Relaxed point defects in Zn2TiO4 (P4122)

Each is one defect in a periodic cell, named by the atoms that it adds and removes. Nearby atoms may have rearranged, and its site needn't be the most stable one. Unless it was free, the lattice is the bulk crystal's, which may come from another functional.

Mn in place of one Ti atom (MnO64Ti15Zn32, charge +3, atomic moments summing to 2 μB), loosely relaxed in r2SCAN:
112
Lattice="5.9997 5.9997 -8.3798 5.9997 -5.9997 -8.3798 -5.9997 5.9997 -8.3798" pbc="T T T"
Zn 4.531 5.996 -23.04
O 4.422 3.097 -21.077
Zn 6.024 4.546 -20.953
Ti 3.022 4.563 -20.948
O 4.424 5.848 -20.93
O 7.608 3.11 -20.824
Zn 4.472 7.524 -19.905
O 2.912 4.398 -18.97
O 6.159 1.573 -18.861
Ti 7.444 3.005 -18.853
O 6.155 4.403 -18.847
O 2.926 1.565 -18.661
O 8.915 1.572 -18.73
O 2.901 7.632 -18.715
Zn 4.496 4.486 -17.796
O 1.63 2.857 -16.872
O 7.583 2.883 -16.9
O 1.578 8.924 -16.885
O 7.578 0.136 -16.764
O 10.421 0.136 -16.757
O 1.635 0.191 -16.78
Ti 9 1.395 -16.76
Mn 3 1.473 -16.76
Zn 5.988 1.464 -16.781
O 1.589 6.157 -16.766
O 4.411 6.158 -16.756
Ti 3 7.475 -16.76
O 4.364 0.191 -16.741
Zn 0.012 1.464 -16.74
Zn 0.005 7.463 -16.741
O 4.37 2.857 -16.649
Zn 1.503 4.486 -15.726
Zn 7.508 4.482 -15.745
O 3.073 1.565 -14.86
O 9.084 1.572 -14.791
O 3.098 7.632 -14.805
Zn 4.51 -0.004 -14.664
O 5.801 1.518 -14.67
O -0.159 1.573 -14.66
Ti -1.444 3.004 -14.667
Ti 4.52 3.029 -14.668
O -0.155 4.403 -14.673
O 5.848 4.361 -14.703
Zn -1.454 6.005 -14.662
Zn 4.536 6.002 -14.67
O -0.137 7.594 -14.66
Ti -1.414 8.995 -14.659
O -0.13 10.43 -14.668
O 3.087 4.398 -14.552
O 9.102 -1.583 -14.52
O 3.148 -1.517 -14.542
Zn 1.509 1.511 -13.632
Zn 7.486 1.498 -13.62
Zn 1.528 7.524 -13.617
O -1.609 3.11 -12.697
O 4.389 3.075 -12.721
Zn 6.022 -1.477 -12.566
O 1.61 -0.138 -12.569
O 4.439 -0.15 -12.565
Zn -0.024 4.546 -12.567
Zn 5.977 4.522 -12.575
Ti 2.978 4.564 -12.574
O 1.575 5.848 -12.592
O 4.412 5.844 -12.596
O -1.61 5.862 -12.572
Ti 3.017 -1.433 -12.519
O 7.587 -0.155 -12.546
O 7.61 -2.924 -12.42
O 1.577 3.097 -12.444
O 7.573 3.097 -12.435
Zn 4.467 1.518 -11.515
Zn -1.509 7.51 -11.509
O 2.924 -1.594 -10.597
O 2.896 4.417 -10.622
O -3.148 4.482 -10.599
O 6.198 -4.482 -10.471
Ti 7.478 -2.971 -10.472
Zn 1.454 0.006 -10.479
Zn 7.464 0.002 -10.472
O 0.136 1.594 -10.482
O 6.131 1.582 -10.465
Ti 1.414 2.996 -10.483
Ti 7.393 2.984 -10.472
O 0.131 4.431 -10.473
O 6.138 4.427 -10.482
Zn 1.469 5.995 -10.481
O 6.151 -1.638 -10.437
O 2.895 1.6 -10.337
Zn 4.491 -1.518 -9.396
Zn -1.542 4.528 -9.429
Zn 4.477 4.482 -9.432
O 1.583 2.902 -8.515
O 1.58 0.151 -8.387
O 4.42 0.152 -8.375
Ti 3 1.439 -8.38
Zn -0.005 1.465 -8.401
O -1.579 2.924 -8.257
O 4.416 -3.117 -8.241
O 4.416 2.902 -8.247
Zn -4.458 4.528 -7.333
Zn 1.522 4.482 -7.33
O 3.105 1.6 -6.424
O -0.131 1.583 -6.297
Ti -1.393 2.984 -6.289
O -0.138 4.427 -6.28
O 3.075 -1.593 -6.165
Zn 1.532 1.518 -5.247
O -1.573 3.097 -4.327
Ti 2.981 -1.432 -4.243
O 1.56 -0.15 -4.197
Zn -1.487 1.497 -3.142
Zn 1.49 -0.004 -2.098

Mn in place of one Ti atom (MnO64Ti15Zn32, charge +1, atomic moments summing to 2 μB), loosely relaxed in r2SCAN:
112
Lattice="5.9997 5.9997 -8.3798 5.9997 -5.9997 -8.3798 -5.9997 5.9997 -8.3798" pbc="T T T"
Zn 4.536 5.998 -23.045
Zn 6.018 4.551 -20.955
Ti 3.022 4.565 -20.947
O 4.419 5.855 -20.94
O 7.603 3.101 -20.813
O 2.909 4.404 -18.989
O 6.155 1.58 -18.856
Ti 7.436 3.004 -18.854
O 6.148 4.409 -18.847
O 2.923 1.571 -18.668
O 8.911 1.583 -18.722
O 2.902 7.609 -18.715
Zn 4.477 4.472 -17.799
O 1.628 2.867 -16.876
O 7.582 2.892 -16.895
O 1.586 8.92 -16.895
O 7.58 0.143 -16.759
O 10.419 0.143 -16.763
O 1.638 0.185 -16.772
Ti 9 1.414 -16.761
Mn 2.999 1.493 -16.76
Zn 5.98 1.453 -16.774
O 1.593 6.147 -16.759
O 4.406 6.146 -16.762
Ti 2.999 7.447 -16.76
O 4.362 0.187 -16.749
Zn 0.022 1.451 -16.747
Zn 0.005 7.45 -16.75
O 4.372 2.865 -16.644
Zn 1.521 4.472 -15.723
O 3.079 1.571 -14.853
O 9.087 1.583 -14.8
O 3.098 7.611 -14.805
Zn 4.512 0.001 -14.672
O -0.156 1.58 -14.664
O 5.832 1.556 -14.672
Ti -1.436 3.004 -14.666
Ti 4.54 3.003 -14.664
O -0.148 4.409 -14.673
O 5.842 4.382 -14.7
Zn -1.459 6.004 -14.663
Zn 4.534 5.999 -14.672
O -0.139 7.589 -14.66
Ti -1.417 8.999 -14.666
O -0.133 10.422 -14.673
O 3.118 -1.561 -14.531
O 9.098 -1.586 -14.522
O 3.091 4.403 -14.533
Zn 1.516 1.518 -13.638
Zn 7.502 1.506 -13.617
Zn 1.527 7.526 -13.618
O -1.603 3.1 -12.708
O 4.395 3.07 -12.728
O -1.577 9.093 -12.704
Zn 6.014 -1.458 -12.567
Ti 3.014 -1.432 -12.552
O 7.591 -0.154 -12.558
O 1.607 -0.138 -12.574
O 4.428 -0.145 -12.567
Zn 5.985 4.541 -12.575
Zn -0.019 4.551 -12.566
Ti 2.978 4.566 -12.574
O 4.409 5.845 -12.585
O -1.606 5.862 -12.568
O 1.581 5.855 -12.581
O 7.604 -2.927 -12.414
O 1.578 3.094 -12.437
O 7.574 3.095 -12.436
Zn -1.527 1.526 -11.523
Zn 4.473 1.516 -11.515
Zn -1.516 7.518 -11.503
O 2.913 -1.594 -10.606
O -3.117 4.435 -10.612
O 2.902 4.413 -10.621
O 6.165 -4.441 -10.47
Ti 7.458 -2.998 -10.476
Zn 1.459 0.005 -10.478
Zn 7.466 -0.001 -10.47
O 0.139 1.589 -10.482
O 6.138 1.582 -10.47
Ti 1.417 2.999 -10.474
Ti 7.408 2.995 -10.472
O 0.133 4.422 -10.467
O 6.141 4.422 -10.475
Zn 1.464 5.999 -10.475
O 6.157 -1.616 -10.441
O 2.901 1.595 -10.337
Zn 4.483 -1.517 -9.411
Zn -1.543 4.519 -9.418
Zn 4.476 4.48 -9.43
O 1.586 2.908 -8.519
O 1.586 0.147 -8.382
O 4.412 0.147 -8.379
Ti 2.999 1.44 -8.38
Zn -0.006 1.451 -8.393
O 4.416 -3.108 -8.246
O -1.587 2.921 -8.246
O 4.412 2.908 -8.242
Zn 1.516 -1.517 -7.351
Zn -4.456 4.519 -7.343
Zn 1.523 4.481 -7.332
O 3.098 1.596 -6.424
O -0.139 1.583 -6.292
Ti -1.407 2.996 -6.289
O -0.141 4.424 -6.286
O 3.086 -1.594 -6.157
Zn 1.526 1.517 -5.246
O -1.574 3.096 -4.327
Ti 2.986 -1.432 -4.211
O 1.572 -0.146 -4.196
Zn -1.503 1.506 -3.146
Zn 1.487 0.001 -2.089

Mn in place of one Ti atom (MnO64Ti15Zn32, charge -1, atomic moments summing to 3.9 μB), loosely relaxed in r2SCAN:
112
Lattice="5.9997 5.9997 -8.3798 5.9997 -5.9997 -8.3798 -5.9997 5.9997 -8.3798" pbc="T T T"
Zn 4.531 5.998 -23.038
Zn 5.997 4.553 -20.954
O 4.41 5.846 -20.951
O 7.584 3.095 -20.817
Zn 4.483 7.509 -19.909
O 2.904 4.419 -18.994
O 6.157 1.59 -18.88
Ti 7.427 3.002 -18.855
O 6.15 4.42 -18.862
O 2.895 1.596 -18.676
O 8.907 1.597 -18.717
O 2.905 7.579 -18.719
Zn 4.481 4.495 -17.82
O 7.586 2.907 -16.899
O 1.501 2.981 -16.913
O 1.588 8.9 -16.899
O 1.52 0.124 -16.784
O 7.603 0.142 -16.765
O 10.403 0.147 -16.757
Zn 5.977 1.428 -16.78
Ti 9 1.438 -16.761
Mn 3.001 1.494 -16.759
O 1.581 6.156 -16.754
O 4.414 6.151 -16.768
Ti 3 7.437 -16.761
O 4.499 0.106 -16.735
Zn 0.025 1.437 -16.743
O 4.476 2.96 -16.613
Zn 1.513 4.504 -15.698
Zn 7.514 4.478 -15.705
O 3.105 1.59 -14.843
O 9.092 1.598 -14.803
O 3.094 7.577 -14.801
Zn 4.522 -0.011 -14.725
Ti -1.429 3.004 -14.666
Ti 4.588 2.987 -14.71
O -0.154 4.423 -14.654
Zn -1.474 6.003 -14.654
Zn 4.537 5.994 -14.668
O -0.149 7.581 -14.662
Ti -1.429 9.001 -14.658
O -0.149 10.403 -14.664
O -0.157 1.593 -14.643
O 5.869 1.602 -14.644
O 5.866 4.433 -14.638
O 3.093 4.417 -14.528
Zn 1.541 1.519 -13.654
Zn 7.525 1.523 -13.612
Zn 1.516 7.51 -13.612
O -1.586 3.094 -12.703
O 4.404 3.097 -12.711
O -1.592 9.083 -12.704
Ti 8.982 -1.454 -12.561
Ti 2.997 -1.436 -12.591
Zn 5.997 -1.447 -12.577
O 1.59 -0.14 -12.588
O 4.401 -0.14 -12.608
O 7.595 -0.142 -12.581
Ti 3.015 4.546 -12.582
Ti -2.996 4.565 -12.552
Zn 0.001 4.553 -12.567
Zn 6.003 4.554 -12.567
O 1.59 5.846 -12.571
O -1.591 5.862 -12.553
O 4.405 5.855 -12.561
O 7.597 -2.901 -12.431
O 1.594 3.082 -12.437
O 7.596 3.095 -12.429
Zn 4.484 1.513 -11.544
Zn -1.544 7.52 -11.485
Zn 4.475 7.519 -11.529
O 2.909 -1.589 -10.626
O -3.079 4.378 -10.61
O 2.907 4.399 -10.612
O 6.13 -4.396 -10.498
O 6.128 -1.561 -10.51
Zn 1.473 0.001 -10.486
Zn 7.46 -0.002 -10.474
O 0.149 1.579 -10.48
O 6.141 1.582 -10.483
Ti 1.431 2.998 -10.483
Ti 7.428 3 -10.472
O 0.152 4.4 -10.481
O 6.14 4.402 -10.481
Zn 1.469 5.997 -10.483
Ti 7.407 -3.005 -10.426
Zn -4.514 5.999 -10.423
O 2.915 1.582 -10.339
Zn 4.484 -1.52 -9.436
Zn -1.512 4.506 -9.405
Zn 4.482 4.486 -9.424
O 1.589 2.9 -8.519
O 1.592 0.138 -8.381
O 4.407 0.139 -8.38
Zn 0.006 1.446 -8.38
Ti 3 1.431 -8.381
Zn 5.992 1.452 -8.383
O 4.409 -3.089 -8.241
O -1.586 2.894 -8.241
O 4.409 2.902 -8.243
Zn -4.483 4.514 -7.358
Zn 1.519 4.482 -7.338
O 3.086 1.584 -6.422
O -0.141 1.577 -6.279
Ti -1.427 2.995 -6.288
O -0.134 4.392 -6.276
O -2.919 4.375 -6.152
O 3.095 4.401 -6.151
O 3.089 -1.588 -6.136
Zn 1.517 1.516 -5.217
O -1.598 3.092 -4.332
O 1.598 -0.139 -4.158

Mn in place of one Ti atom (MnO64Ti15Zn32, charge +2, atomic moments summing to 1.1 μB), loosely relaxed in r2SCAN:
112
Lattice="5.9997 5.9997 -8.3798 5.9997 -5.9997 -8.3798 -5.9997 5.9997 -8.3798" pbc="T T T"
Zn 4.535 5.996 -23.045
Zn 6.024 4.549 -20.955
Ti 3.032 4.566 -20.951
O 4.422 5.853 -20.935
O 7.612 3.106 -20.816
O 2.913 4.398 -18.979
O 6.158 1.571 -18.859
Ti 7.441 3.003 -18.855
O 6.154 4.402 -18.845
O 2.936 1.56 -18.659
O 8.918 1.575 -18.728
O 2.907 7.631 -18.715
Zn 4.486 4.474 -17.791
O 1.631 2.854 -16.874
O 7.584 2.884 -16.898
O 1.584 8.924 -16.894
O 7.579 0.141 -16.763
O 10.424 0.141 -16.763
O 1.646 0.184 -16.775
Ti 9.001 1.399 -16.763
Mn 3.002 1.48 -16.759
Zn 5.987 1.464 -16.784
O 1.597 6.147 -16.769
O 4.408 6.149 -16.754
Ti 3.002 7.454 -16.762
O 4.36 0.184 -16.746
Zn 0.018 1.464 -16.744
Zn 0.009 7.448 -16.747
O 4.375 2.855 -16.649
Zn 1.518 4.473 -15.732
Zn 7.515 4.481 -15.744
O 3.068 1.561 -14.86
O 9.087 1.575 -14.796
O 3.098 7.632 -14.807
Zn 4.511 -0.004 -14.663
O 5.811 1.519 -14.68
O -0.153 1.57 -14.668
Ti -1.437 3.003 -14.668
Ti 4.518 3.02 -14.675
O -0.149 4.402 -14.678
O 5.845 4.358 -14.709
Zn -1.451 6.005 -14.665
Zn 4.534 6 -14.672
O -0.134 7.592 -14.658
Ti -1.412 8.991 -14.667
O -0.13 10.428 -14.669
O 9.1 -1.581 -14.519
O 3.143 -1.522 -14.544
O 3.091 4.398 -14.545
Zn 1.511 1.511 -13.629
Zn 7.495 1.499 -13.616
Zn 1.531 7.527 -13.617
O -1.607 3.105 -12.708
O 4.392 3.064 -12.738
O -1.578 9.092 -12.702
Zn 6.026 -1.466 -12.57
O 1.618 -0.142 -12.569
O 4.44 -0.148 -12.567
Zn -0.021 4.55 -12.569
Zn 5.977 4.53 -12.575
Ti 2.972 4.565 -12.573
O 4.411 5.842 -12.598
O -1.614 5.858 -12.575
O 1.581 5.853 -12.589
Ti 3.025 -1.436 -12.53
O 7.592 -0.156 -12.545
O 7.61 -2.935 -12.406
O 1.581 3.093 -12.44
O 7.576 3.093 -12.433
Zn -1.528 1.527 -11.526
Zn 4.47 1.518 -11.517
Zn -1.509 7.51 -11.513
O 2.922 -1.596 -10.602
O 2.903 4.417 -10.626
O -3.138 4.475 -10.599
O 6.193 -4.483 -10.463
Ti 7.485 -2.979 -10.47
Zn 1.455 0.006 -10.478
Zn 7.47 0.001 -10.471
O 0.138 1.592 -10.485
O 6.136 1.58 -10.471
Ti 1.415 2.993 -10.476
Ti 7.398 2.986 -10.47
O 0.133 4.427 -10.474
O 6.14 4.427 -10.481
Zn 1.468 5.995 -10.479
O 6.158 -1.641 -10.435
O 2.902 1.598 -10.339
Zn 4.488 -1.517 -9.399
Zn -1.541 4.515 -9.426
Zn 4.477 4.478 -9.43
O 1.589 2.908 -8.522
O 1.589 0.147 -8.386
O 4.417 0.148 -8.377
Zn -0.002 1.449 -8.397
Ti 3.002 1.442 -8.382
O 4.418 -3.115 -8.246
O -1.581 2.924 -8.249
O 4.416 2.908 -8.242
Zn -4.455 4.514 -7.336
Zn 1.526 4.479 -7.335
O 3.102 1.598 -6.424
O -0.132 1.581 -6.293
Ti -1.393 2.988 -6.292
O -0.136 4.427 -6.283
O 3.082 -1.597 -6.163
Zn 1.533 1.518 -5.245
O -1.571 3.094 -4.329
Ti 2.98 -1.437 -4.234
O 1.563 -0.15 -4.198
Zn -1.49 1.499 -3.148
Zn 1.494 -0.005 -2.101

Mn in place of one Ti atom (MnO160Ti39Zn80, atomic moments summing to 2.9 μB), relaxed in r2SCAN:
280
Lattice="5.9997 11.9994 -8.3798 5.9997 11.9994 8.3798 11.9994 -5.9997 -8.3798" pbc="T T T"
Zn 16.536 6.002 -14.666
O 17.846 7.586 -14.662
O 16.413 3.094 -12.71
O 16.403 9.093 -12.708
Ti 15 4.566 -12.571
O 13.588 5.855 -12.572
O 16.41 5.857 -12.569
Zn 17.993 10.542 -12.573
O 13.583 9.1 -12.428
Zn 16.474 7.518 -11.519
O 14.906 4.405 -10.613
O 14.904 10.409 -10.61
Zn 13.461 -0.008 -10.471
O 12.146 1.581 -10.476
Ti 13.428 2.997 -10.476
O 12.142 4.41 -10.474
Zn 13.458 5.996 -10.475
O 12.144 7.586 -10.477
O 18.143 7.584 -10.478
Ti 13.419 9.006 -10.471
Ti 19.429 8.994 -10.481
O 12.131 10.416 -10.458
O 18.143 10.408 -10.478
Zn 19.459 11.992 -10.474
O 14.904 1.587 -10.338
O 14.899 7.592 -10.337
O 20.904 13.585 -10.338
Zn 10.481 4.484 -9.424
Zn 16.483 4.477 -9.426
Zn 10.455 10.524 -9.409
Zn 16.482 10.477 -9.425
O 13.592 2.902 -8.518
O 7.593 8.919 -8.518
O 13.592 8.907 -8.516
O 19.591 14.902 -8.517
Zn 12.018 -4.56 -8.375
O 10.412 0.145 -8.382
O 13.592 0.135 -8.375
Zn 12.006 1.448 -8.379
Ti 15.002 1.429 -8.38
O 13.587 6.143 -8.379
O 16.412 6.142 -8.383
O 10.413 6.152 -8.385
Ti 9 7.441 -8.383
Ti 15 7.431 -8.382
Zn 18.004 7.449 -8.382
Zn 12.002 7.461 -8.381
O 13.581 12.141 -8.375
O 16.41 12.14 -8.377
O 19.589 12.138 -8.377
O 7.634 12.191 -8.394
O 10.365 12.191 -8.367
Zn 11.982 13.439 -8.391
Ti 14.995 13.427 -8.374
Zn 18.002 13.446 -8.379
Ti 21 13.428 -8.378
O 10.41 2.905 -8.243
O 16.411 2.9 -8.242
O 10.405 8.918 -8.245
O 16.412 8.903 -8.241
O 16.407 14.901 -8.239
O 22.408 14.901 -8.243
Zn 7.541 10.525 -7.351
Zn 13.529 -1.529 -7.328
Zn 7.518 4.488 -7.332
Zn 13.519 4.482 -7.332
Zn 13.521 10.481 -7.325
Zn 19.522 10.477 -7.328
Zn 19.521 16.479 -7.329
O 9.085 13.582 -6.469
O 9.092 1.593 -6.424
O 15.094 1.589 -6.423
O 9.095 7.592 -6.425
O 15.093 7.592 -6.423
O 15.095 13.588 -6.418
O 21.096 13.59 -6.422
Ti 10.568 -2.999 -6.287
O 11.857 -1.588 -6.292
Zn 10.541 0.004 -6.286
O 11.856 1.589 -6.284
Ti 10.57 3.002 -6.286
O 11.854 4.415 -6.288
Zn 10.541 6.006 -6.289
Zn 16.537 6.002 -6.287
O 5.859 7.589 -6.284
O 11.857 7.591 -6.286
O 17.856 7.585 -6.286
Ti 4.579 9.006 -6.288
Ti 10.571 9.003 -6.288
Ti 16.573 9 -6.285
O 5.864 10.419 -6.303
O 11.849 10.422 -6.294
O 17.859 10.41 -6.28
Zn 10.514 12.004 -6.307
Zn 16.548 12.002 -6.279
O 11.857 13.591 -6.284
O 17.859 13.587 -6.281
Ti 10.568 14.984 -6.28
Ti 16.571 14.998 -6.284
O 11.845 16.402 -6.31
O 17.854 16.413 -6.286
Zn 16.54 18.004 -6.285
O 9.094 -1.588 -6.147
O 9.094 4.412 -6.148
O 15.094 4.406 -6.148
O 9.091 10.402 -6.144
O 15.099 10.41 -6.145
O 15.095 16.409 -6.147
O 21.097 16.409 -6.148
Zn 7.517 13.516 -5.264
Zn 7.519 1.522 -5.232
Zn 13.517 1.521 -5.236
Zn 7.521 7.524 -5.235
Zn 13.517 7.521 -5.235
Zn 13.516 13.519 -5.237
Zn 19.52 13.514 -5.232
Zn 19.518 19.523 -5.232
O 4.408 3.087 -4.321
O 10.406 3.093 -4.329
O 16.408 3.092 -4.327
O 10.41 9.096 -4.329
O 16.412 9.093 -4.325
O 10.399 15.074 -4.338
O 16.406 15.093 -4.326
Zn 5.991 -1.446 -4.182
Ti 8.996 -1.431 -4.189
O 7.585 -0.143 -4.19
O 10.41 -0.143 -4.189
O 13.585 -0.147 -4.194
Zn 5.997 4.544 -4.187
Zn 11.993 4.548 -4.19
Ti 8.998 4.57 -4.191
Ti 14.997 4.566 -4.191
O 4.412 5.856 -4.187
O 7.585 5.857 -4.191
O 10.41 5.858 -4.19
O 13.585 5.854 -4.192
O 16.407 5.856 -4.19
Zn 17.997 10.537 -4.178
Zn 5.999 10.552 -4.199
Ti 8.999 10.569 -4.191
Zn 11.994 10.554 -4.197
Ti 15 10.567 -4.187
O 19.582 11.845 -4.188
O 7.589 11.86 -4.198
O 10.407 11.86 -4.199
O 13.59 11.856 -4.19
O 16.416 11.852 -4.181
Zn 11.996 16.539 -4.201
Zn 17.994 16.548 -4.191
Ti 8.993 16.564 -4.195
Ti 14.999 16.568 -4.191
O 10.414 17.845 -4.193
O 13.582 17.852 -4.197
O 16.408 17.858 -4.188
O 7.59 3.098 -4.051
O 13.587 3.094 -4.052
O 7.588 9.098 -4.052
O 13.589 9.098 -4.053
O 7.59 15.087 -4.061
O 13.585 15.097 -4.055
O 19.59 15.093 -4.052
Zn 4.477 1.517 -3.118
Zn 10.478 1.518 -3.139
Zn 4.481 7.52 -3.14
Zn 10.479 7.519 -3.141
Zn 16.481 7.515 -3.138
Zn 10.482 13.508 -3.137
Zn 16.479 13.517 -3.138
Zn 10.479 19.51 -3.145
Zn 16.475 19.521 -3.137
O 2.906 4.406 -2.233
O 8.907 4.408 -2.232
O 14.905 4.405 -2.233
O 8.907 10.409 -2.233
O 14.908 10.406 -2.231
O 8.907 16.403 -2.238
O 14.904 16.409 -2.233
Zn 7.461 -0.006 -2.093
O 6.152 1.583 -2.101
O 12.144 1.581 -2.096
Ti 7.431 2.999 -2.092
Ti 13.428 2.996 -2.095
O 6.14 4.408 -2.088
O 12.142 4.408 -2.093
Zn 7.458 5.994 -2.095
Zn 13.458 5.994 -2.095
O 6.146 7.585 -2.096
O 12.145 7.584 -2.096
O 18.145 7.589 -2.099
Ti 7.428 9 -2.096
Ti 13.427 8.998 -2.096
Ti 19.434 8.983 -2.101
O 6.143 10.412 -2.097
O 12.142 10.412 -2.097
O 18.154 10.399 -2.069
Zn 7.459 11.995 -2.1
Zn 13.46 11.994 -2.095
O 12.145 13.583 -2.096
Ti 13.426 14.999 -2.096
O 12.139 16.409 -2.099
Zn 13.453 17.995 -2.097
O 12.142 19.586 -2.097
Ti 13.425 21.001 -2.096
O 8.906 1.589 -1.952
O 8.904 7.59 -1.958
O 14.903 7.588 -1.959
O 8.905 13.587 -1.958
O 14.902 13.591 -1.957
O 14.898 19.589 -1.959
O 2.914 1.58 -1.91
Zn 4.474 4.467 -1.046
Zn 10.481 4.477 -1.043
Zn 16.481 4.477 -1.047
Zn 10.482 10.478 -1.045
Zn 16.478 10.476 -1.04
Zn 10.48 16.477 -1.045
O 1.627 2.875 -0.119
O 7.586 2.9 -0.136
O 7.592 8.905 -0.138
O 13.593 8.906 -0.139
O 7.592 14.904 -0.142
O 13.59 14.908 -0.139
Mn 3 1.505 0.001
O 4.412 6.136 -0.006
O 7.593 6.141 0.001
O 10.415 6.143 -0.001
O 13.594 6.139 0.001
O 16.419 6.143 -0.003
Zn 6.006 7.446 -0.001
Ti 9.002 7.432 -0.001
Zn 12.008 7.449 0.002
Ti 15.004 7.43 -0.004
O 7.59 12.141 -0.001
O 10.414 12.144 -0.001
O 13.59 12.143 0.002
Ti 9.001 13.43 -0.001
Ti 15 13.433 -0.001
Zn 12.005 13.451 0.001
O 10.415 18.142 -0.002
O 13.588 18.148 0
Zn 12.005 19.457 -0.001
O 4.375 2.873 0.12
O 10.413 8.903 0.138
O 16.415 8.898 0.137
O 10.411 14.903 0.141
Zn 7.524 4.479 1.047
Zn 7.52 10.481 1.05
Zn 13.518 10.482 1.051
O 9.094 7.593 1.957
O 15.09 7.594 1.954
O 9.092 13.591 1.956
Zn 4.539 6 2.09
O 5.856 7.584 2.095
O 11.858 7.589 2.097
Ti 4.573 8.999 2.096
Ti 10.572 9.002 2.095
O 5.855 10.414 2.096
O 11.854 10.417 2.096
Zn 10.54 12.005 2.099
O 11.857 13.588 2.098
Ti 10.57 14.998 2.099
O 11.854 16.413 2.096
Zn 10.543 18.004 2.094
O 3.098 4.408 2.233
O 9.095 10.411 2.232
O 9.095 16.407 2.238
Zn 7.517 7.522 3.144
Zn 7.515 13.51 3.139
O 10.408 9.095 4.052
Zn 5.996 10.555 4.198
Ti 8.996 10.569 4.189
O 7.588 11.859 4.198
O 10.406 11.862 4.197
Ti 9.005 16.566 4.193
O 7.585 9.098 4.326
O 7.599 15.077 4.338
O 8.907 10.4 6.142
O 6.148 10.42 6.294
Zn 7.486 11.998 6.306
